Relaxed structures from a DFT study of MoO2Cl2 adsorbed on Mo(110) precovered with 10.7 Si per nm²

They can include metastable forms and reference structures, such as a clean host or a free molecule. Learned potentials proposed many of the starting structures, and made any amorphous part.

A slab (Cl2Mo65O2Si12, net moment 0.8 μB), relaxed in rev-vdW-DF2 with the first 32 atoms held:
81
Lattice="10.9074 0 0 -3.6358 10.2836 0 0 0 25" pbc="T T F"
Mo 0 0 6
Mo 2.727 0 6
Mo 5.454 0 6
Mo 8.181 0 6
Mo -0.909 2.571 6
Mo 1.818 2.571 6
Mo 4.545 2.571 6
Mo 7.272 2.571 6
Mo -1.818 5.142 6
Mo 0.909 5.142 6
Mo 3.636 5.142 6
Mo 6.363 5.142 6
Mo -2.727 7.713 6
Mo 0 7.713 6
Mo 2.727 7.713 6
Mo 5.454 7.713 6
Mo 0.909 1.285 8.226
Mo 3.636 1.285 8.226
Mo 6.363 1.285 8.226
Mo 9.089 1.285 8.226
Mo 0 3.856 8.226
Mo 2.727 3.856 8.226
Mo 5.454 3.856 8.226
Mo 8.181 3.856 8.226
Mo -0.909 6.427 8.226
Mo 1.818 6.427 8.226
Mo 4.545 6.427 8.226
Mo 7.272 6.427 8.226
Mo -1.818 8.998 8.226
Mo 0.909 8.998 8.226
Mo 3.636 8.998 8.226
Mo 6.363 8.998 8.226
Mo 2.73 0.006 10.428
Mo 1.829 2.584 10.425
Mo 4.552 2.562 10.426
Mo 7.281 2.554 10.436
Mo 9.996 2.559 10.419
Mo 6.371 5.147 10.424
Mo 0.904 5.152 10.43
Mo 2.721 7.703 10.438
Mo 8.191 0 10.464
Mo 9.086 5.144 10.484
Mo 3.64 5.15 10.483
Mo -0.012 7.719 10.472
Mo 5.449 7.716 10.466
Mo 8.17 7.708 10.462
Mo -3.629 10.279 10.487
Mo 1.826 10.269 10.495
Mo 3.608 1.324 12.608
Mo 0.042 3.829 12.552
Mo 5.505 3.822 12.55
Mo 1.77 6.449 12.617
Mo 3.674 8.931 12.618
Mo -1.765 8.977 12.622
Mo 0.944 1.322 12.665
Mo 9.083 1.337 12.673
Mo 8.158 3.834 12.678
Mo 2.728 3.863 12.72
Mo 4.537 6.403 12.744
Mo 7.211 6.429 12.651
Mo 0.895 8.982 12.725
Mo 6.339 1.277 12.758
Mo -0.918 6.396 12.806
Mo 6.369 9.008 12.808
Si 7.951 0.064 14.49
Si -2.679 7.766 14.537
Si 2.498 0.114 14.597
Si 4.468 2.837 14.626
Si 0.775 5.049 14.605
Si 6.172 5.079 14.645
Si 2.618 7.836 14.619
Si -0.994 2.882 14.678
Si 4.897 0.428 14.831
Si 10.698 0.504 14.75
Si 8.613 5.188 14.807
Si 3.148 5.439 14.844
O 8.052 8.056 16.148
Cl 7.979 0.191 16.671
Mo 6.639 9.259 16.739
Cl 5.285 7.4 17.113
O 7.229 10.083 18.07

A slab (Cl2Mo65O2Si12, net moment 1 μB), relaxed in rev-vdW-DF2 with the first 32 atoms held:
81
Lattice="10.9074 0 0 -3.6358 10.2836 0 0 0 25" pbc="T T F"
Mo 0 0 6
Mo 2.727 0 6
Mo 5.454 0 6
Mo 8.181 0 6
Mo -0.909 2.571 6
Mo 1.818 2.571 6
Mo 4.545 2.571 6
Mo 7.272 2.571 6
Mo -1.818 5.142 6
Mo 0.909 5.142 6
Mo 3.636 5.142 6
Mo 6.363 5.142 6
Mo -2.727 7.713 6
Mo 0 7.713 6
Mo 2.727 7.713 6
Mo 5.454 7.713 6
Mo 0.909 1.285 8.226
Mo 3.636 1.285 8.226
Mo 6.363 1.285 8.226
Mo 9.089 1.285 8.226
Mo 0 3.856 8.226
Mo 2.727 3.856 8.226
Mo 5.454 3.856 8.226
Mo 8.181 3.856 8.226
Mo -0.909 6.427 8.226
Mo 1.818 6.427 8.226
Mo 4.545 6.427 8.226
Mo 7.272 6.427 8.226
Mo -1.818 8.998 8.226
Mo 0.909 8.998 8.226
Mo 3.636 8.998 8.226
Mo 6.363 8.998 8.226
Mo 2.731 0.009 10.437
Mo 4.53 2.574 10.437
Mo 7.261 2.556 10.424
Mo 9.992 2.566 10.43
Mo 6.373 5.148 10.422
Mo 2.724 7.703 10.423
Mo 5.473 7.71 10.433
Mo 4.555 10.281 10.421
Mo 0.015 0.002 10.491
Mo 1.805 2.582 10.475
Mo -1.806 5.134 10.49
Mo 3.631 5.145 10.485
Mo 0.913 5.151 10.464
Mo -2.723 7.7 10.462
Mo -0.002 7.716 10.461
Mo 1.807 10.28 10.482
Mo 3.682 8.966 12.543
Mo 3.594 1.321 12.618
Mo 9.038 1.294 12.611
Mo 0.033 3.804 12.633
Mo 5.492 3.832 12.558
Mo 1.806 6.495 12.646
Mo -1.748 8.972 12.608
Mo 0.919 1.295 12.727
Mo 6.352 1.281 12.72
Mo 8.15 3.811 12.662
Mo 7.238 6.429 12.677
Mo 4.565 6.46 12.677
Mo 0.928 9.013 12.741
Mo 6.353 9.021 12.747
Mo 2.75 3.873 12.811
Mo -0.921 6.411 12.814
Si 0.872 5.112 14.504
Si 7.974 7.99 14.537
Si 2.583 0.012 14.606
Si 4.585 2.726 14.605
Si 9.778 2.733 14.607
Si 2.753 7.928 14.65
Si 4.259 10.265 14.629
Si 8.593 5.13 14.747
Si 6.083 5.155 14.662
Si 10.319 0.348 14.834
Si 5.008 0.359 14.842
Si 3.458 5.569 14.803
O 8.147 7.745 16.151
Cl 0.644 4.962 16.695
Mo -1.475 6.415 16.792
Cl 0.062 8.132 17.118
O 8.768 5.677 18.137

A slab (Cl2Mo65O2Si12, net moment 0.7 μB), relaxed in rev-vdW-DF2 with the first 32 atoms held:
81
Lattice="10.9074 0 0 -3.6358 10.2836 0 0 0 25" pbc="T T F"
Mo 0 0 6
Mo 2.727 0 6
Mo 5.454 0 6
Mo 8.181 0 6
Mo -0.909 2.571 6
Mo 1.818 2.571 6
Mo 4.545 2.571 6
Mo 7.272 2.571 6
Mo -1.818 5.142 6
Mo 0.909 5.142 6
Mo 3.636 5.142 6
Mo 6.363 5.142 6
Mo -2.727 7.713 6
Mo 0 7.713 6
Mo 2.727 7.713 6
Mo 5.454 7.713 6
Mo 0.909 1.285 8.226
Mo 3.636 1.285 8.226
Mo 6.363 1.285 8.226
Mo 9.089 1.285 8.226
Mo 0 3.856 8.226
Mo 2.727 3.856 8.226
Mo 5.454 3.856 8.226
Mo 8.181 3.856 8.226
Mo -0.909 6.427 8.226
Mo 1.818 6.427 8.226
Mo 4.545 6.427 8.226
Mo 7.272 6.427 8.226
Mo -1.818 8.998 8.226
Mo 0.909 8.998 8.226
Mo 3.636 8.998 8.226
Mo 6.363 8.998 8.226
Mo 2.738 0.001 10.419
Mo 8.183 0.011 10.426
Mo 4.533 2.567 10.435
Mo 9.99 2.578 10.447
Mo 0.908 5.144 10.45
Mo 6.364 5.142 10.44
Mo -2.72 7.704 10.418
Mo 0.01 7.704 10.446
Mo 2.73 7.712 10.436
Mo 5.454 7.717 10.447
Mo -0.001 0.001 10.48
Mo 1.808 2.574 10.46
Mo 7.263 2.569 10.46
Mo -1.815 5.135 10.499
Mo 3.637 5.137 10.491
Mo 1.82 10.28 10.49
Mo -1.764 8.95 12.531
Mo 3.574 1.281 12.608
Mo 9.05 1.304 12.6
Mo 0.057 3.84 12.635
Mo 5.489 3.814 12.604
Mo 1.791 6.474 12.647
Mo 7.222 6.491 12.577
Mo 3.692 8.979 12.583
Mo 0.89 1.277 12.732
Mo 6.366 1.301 12.732
Mo 2.709 3.826 12.739
Mo 4.562 6.413 12.739
Mo 6.383 9.01 12.727
Mo 8.18 3.867 12.8
Mo -0.923 6.423 12.775
Mo 0.918 9.005 12.755
Si 2.873 7.721 14.505
Si 8.03 0.019 14.584
Si -0.923 2.632 14.583
Si 4.527 2.569 14.577
Si 0.943 5.207 14.6
Si 6.297 5.174 14.576
Si -2.727 7.957 14.627
Si -1.167 10.232 14.612
Si 10.439 0.293 14.845
Si 3.89 4.9 14.815
Si 8.674 5.492 14.785
Si 4.912 0.236 14.853
O -1.801 5.094 16.366
Cl 3.229 7.747 16.556
Mo -0.013 5.497 16.86
Cl 0.022 7.69 17.462
O 0.843 4.389 17.789

A slab (Cl2Mo65O2Si12), relaxed in rev-vdW-DF2 with the first 32 atoms held:
81
Lattice="10.9074 0 0 -3.6358 10.2836 0 0 0 25" pbc="T T F"
Mo 0 0 6
Mo 2.727 0 6
Mo 5.454 0 6
Mo 8.181 0 6
Mo -0.909 2.571 6
Mo 1.818 2.571 6
Mo 4.545 2.571 6
Mo 7.272 2.571 6
Mo -1.818 5.142 6
Mo 0.909 5.142 6
Mo 3.636 5.142 6
Mo 6.363 5.142 6
Mo -2.727 7.713 6
Mo 0 7.713 6
Mo 2.727 7.713 6
Mo 5.454 7.713 6
Mo 0.909 1.285 8.226
Mo 3.636 1.285 8.226
Mo 6.363 1.285 8.226
Mo 9.089 1.285 8.226
Mo 0 3.856 8.226
Mo 2.727 3.856 8.226
Mo 5.454 3.856 8.226
Mo 8.181 3.856 8.226
Mo -0.909 6.427 8.226
Mo 1.818 6.427 8.226
Mo 4.545 6.427 8.226
Mo 7.272 6.427 8.226
Mo -1.818 8.998 8.226
Mo 0.909 8.998 8.226
Mo 3.636 8.998 8.226
Mo 6.363 8.998 8.226
Mo 8.184 0.006 10.429
Mo 9.995 2.548 10.428
Mo 1.824 2.564 10.445
Mo 4.541 2.56 10.429
Mo 7.287 2.576 10.438
Mo 6.369 5.144 10.425
Mo 0.922 5.162 10.423
Mo 5.451 7.705 10.44
Mo 8.178 7.704 10.44
Mo 2.735 0.007 10.463
Mo 5.45 0 10.486
Mo -1.816 5.148 10.49
Mo 3.635 5.141 10.482
Mo -0.015 7.718 10.478
Mo 2.709 7.704 10.452
Mo -3.622 10.266 10.498
Mo 0.051 3.829 12.5
Mo 5.526 3.817 12.538
Mo 3.631 1.342 12.641
Mo 9.046 1.303 12.64
Mo 7.217 6.435 12.608
Mo 1.758 6.451 12.641
Mo -1.762 8.931 12.626
Mo 3.679 8.962 12.567
Mo 6.38 1.298 12.7
Mo 2.759 3.859 12.742
Mo 4.53 6.425 12.728
Mo 6.346 8.998 12.716
Mo 0.919 1.285 12.8
Mo 8.195 3.858 12.763
Mo -0.9 6.402 12.78
Mo 0.934 9.002 12.807
Si -0.852 2.766 14.546
Si -0.981 10.254 14.511
Si 4.62 2.77 14.623
Si 0.866 4.869 14.577
Si 6.054 5.135 14.63
Si 2.771 7.859 14.615
Si 7.962 7.898 14.595
Si 7.876 0.009 14.655
Si 10.319 0.249 14.792
Si 5.199 0.422 14.834
Si 3.225 5.49 14.838
Si 8.448 5.536 14.827
O 0.089 3.764 15.744
Mo 0.606 1.819 16.458
Cl -1.455 10.112 16.698
Cl 2.564 2.944 17.119
O -0.446 1.603 17.737

A slab (Cl2Mo65O2Si12, net moment 1 μB), relaxed in rev-vdW-DF2 with the first 32 atoms held:
81
Lattice="10.9074 0 0 -3.6358 10.2836 0 0 0 25" pbc="T T F"
Mo 0 0 6
Mo 2.727 0 6
Mo 5.454 0 6
Mo 8.181 0 6
Mo -0.909 2.571 6
Mo 1.818 2.571 6
Mo 4.545 2.571 6
Mo 7.272 2.571 6
Mo -1.818 5.142 6
Mo 0.909 5.142 6
Mo 3.636 5.142 6
Mo 6.363 5.142 6
Mo -2.727 7.713 6
Mo 0 7.713 6
Mo 2.727 7.713 6
Mo 5.454 7.713 6
Mo 0.909 1.285 8.226
Mo 3.636 1.285 8.226
Mo 6.363 1.285 8.226
Mo 9.089 1.285 8.226
Mo 0 3.856 8.226
Mo 2.727 3.856 8.226
Mo 5.454 3.856 8.226
Mo 8.181 3.856 8.226
Mo -0.909 6.427 8.226
Mo 1.818 6.427 8.226
Mo 4.545 6.427 8.226
Mo 7.272 6.427 8.226
Mo -1.818 8.998 8.226
Mo 0.909 8.998 8.226
Mo 3.636 8.998 8.226
Mo 6.363 8.998 8.226
Mo 8.191 0.006 10.435
Mo 1.839 2.582 10.442
Mo 4.537 2.556 10.442
Mo 7.275 2.566 10.433
Mo 9.987 2.563 10.421
Mo 0.917 5.147 10.423
Mo 6.369 5.151 10.439
Mo 2.725 7.707 10.434
Mo 2.724 -0.001 10.472
Mo 3.64 5.141 10.499
Mo 9.084 5.152 10.489
Mo -2.729 7.716 10.469
Mo -0.008 7.715 10.451
Mo 5.449 7.702 10.456
Mo -3.633 10.278 10.459
Mo 1.808 10.279 10.496
Mo 0.053 3.838 12.543
Mo 9.041 1.335 12.643
Mo 5.487 3.82 12.596
Mo 1.796 6.441 12.61
Mo -1.757 8.955 12.583
Mo 3.684 8.963 12.584
Mo 0.871 1.309 12.663
Mo 3.59 1.275 12.723
Mo 6.364 1.31 12.699
Mo 2.737 3.846 12.745
Mo 8.153 3.859 12.704
Mo -0.891 6.399 12.724
Mo 4.552 6.417 12.746
Mo 7.252 6.46 12.696
Mo 0.935 8.983 12.727
Mo 6.344 9.027 12.726
Si 7.911 0.033 14.648
Si 9.868 2.924 14.645
Si 0.727 5.101 14.6
Si 2.67 7.872 14.606
Si 2.154 0.402 14.685
Si 4.598 2.693 14.686
Si 6.208 5.06 14.675
Si 7.667 7.967 14.692
Si 5.252 0.264 14.796
Si 10.412 0.501 14.784
Si 8.658 5.309 14.79
O -1.699 8.86 14.84
Si 3.128 5.487 14.851
O 7.375 8.126 16.36
Mo -2.727 9.809 16.723
Cl -0.634 9.89 17.668
Cl 10.643 0.648 18.291
